Relaxed surfaces of Zn3Mg8O11 (R-3m)

Miller indices refer to the conventional cell with roughly a = 3.0 Å, c = 80.3 Å. A slab's termination, or an adsorbate's site, needn't be the most stable one. Unless it was free, the lattice is the bulk crystal's, which may come from another functional.

A (1 0 -1 22) slab (40 Mg, 55 O and 15 Zn atoms), relaxed in r2SCAN:
110
Lattice="2.9878 0 0 0 32.82 0 0 0 22.8141" pbc="T T F"
O 0 5.951 7.134
O 0 14.906 7.132
O 0 26.841 7.133
Mg 1.494 1.462 7.217
O 0 2.945 7.176
Zn 1.494 4.445 7.202
Mg 1.494 7.438 7.202
O 0 8.928 7.164
Mg 1.494 10.415 7.208
O 0 11.898 7.169
Zn 1.494 13.4 7.197
Mg 1.494 16.396 7.201
O 0 17.885 7.168
Mg 1.494 19.376 7.217
O 0 20.868 7.174
Mg 1.494 22.35 7.213
O 0 23.833 7.172
Zn 1.494 25.335 7.199
Mg 1.494 28.33 7.203
O 0 29.819 7.17
Mg 1.494 31.31 7.22
O 0 32.801 7.177
O 1.494 1.474 9.301
Mg 0 2.962 9.294
O 1.494 4.423 9.327
Zn 0 5.943 9.283
O 1.494 7.47 9.272
Mg 0 8.937 9.29
O 1.494 10.427 9.292
Mg 0 11.917 9.288
O 1.494 13.378 9.322
Zn 0 14.896 9.28
O 1.494 16.423 9.273
Mg 0 17.89 9.291
O 1.494 19.383 9.298
Mg 0 20.872 9.296
O 1.494 22.361 9.297
Mg 0 23.85 9.29
O 1.494 25.311 9.324
Zn 0 26.83 9.281
O 1.494 28.357 9.274
Mg 0 29.824 9.293
O 1.494 31.316 9.301
Mg 0 32.805 9.3
Mg 1.494 1.478 11.409
O 0 2.964 11.413
Mg 1.494 4.456 11.411
O 0 5.924 11.429
Zn 1.494 7.446 11.407
O 0 8.967 11.385
Mg 1.494 10.436 11.404
O 0 11.922 11.407
Mg 1.494 13.408 11.41
O 0 14.877 11.429
Zn 1.494 16.398 11.407
O 0 17.92 11.385
Mg 1.494 19.389 11.403
O 0 20.88 11.401
Mg 1.494 22.366 11.405
O 0 23.852 11.409
Mg 1.494 25.343 11.408
O 0 26.811 11.427
Zn 1.494 28.332 11.407
O 0 29.853 11.387
Mg 1.494 31.322 11.406
O 0 32.813 11.405
O 1.494 1.483 13.517
Mg 0 2.972 13.518
O 1.494 4.462 13.516
Mg 0 5.954 13.523
O 1.494 7.421 13.542
Zn 0 8.949 13.534
O 1.494 10.466 13.492
Mg 0 11.928 13.526
O 1.494 13.417 13.522
Mg 0 14.908 13.524
O 1.494 16.375 13.542
Zn 0 17.902 13.531
O 1.494 19.421 13.487
Mg 0 20.882 13.52
O 1.494 22.37 13.513
Mg 0 23.859 13.514
O 1.494 25.348 13.513
Mg 0 26.84 13.521
O 1.494 28.307 13.541
Zn 0 29.834 13.534
O 1.494 31.353 13.49
Mg 0 32.814 13.524
O 0 0.011 15.642
Mg 1.494 1.495 15.601
O 0 2.976 15.64
Mg 1.494 4.468 15.597
O 0 5.959 15.646
Mg 1.494 7.449 15.613
Zn 1.494 10.444 15.618
O 0 11.947 15.645
Mg 1.494 13.43 15.606
O 0 14.916 15.65
Mg 1.494 16.406 15.612
Zn 1.494 19.399 15.613
O 0 20.899 15.638
Mg 1.494 22.382 15.597
O 0 23.863 15.637
Mg 1.494 25.354 15.594
O 0 26.845 15.644
Mg 1.494 28.334 15.611
Zn 1.494 31.329 15.615
O 0 8.938 15.682
O 0 17.893 15.68
O 0 29.823 15.681
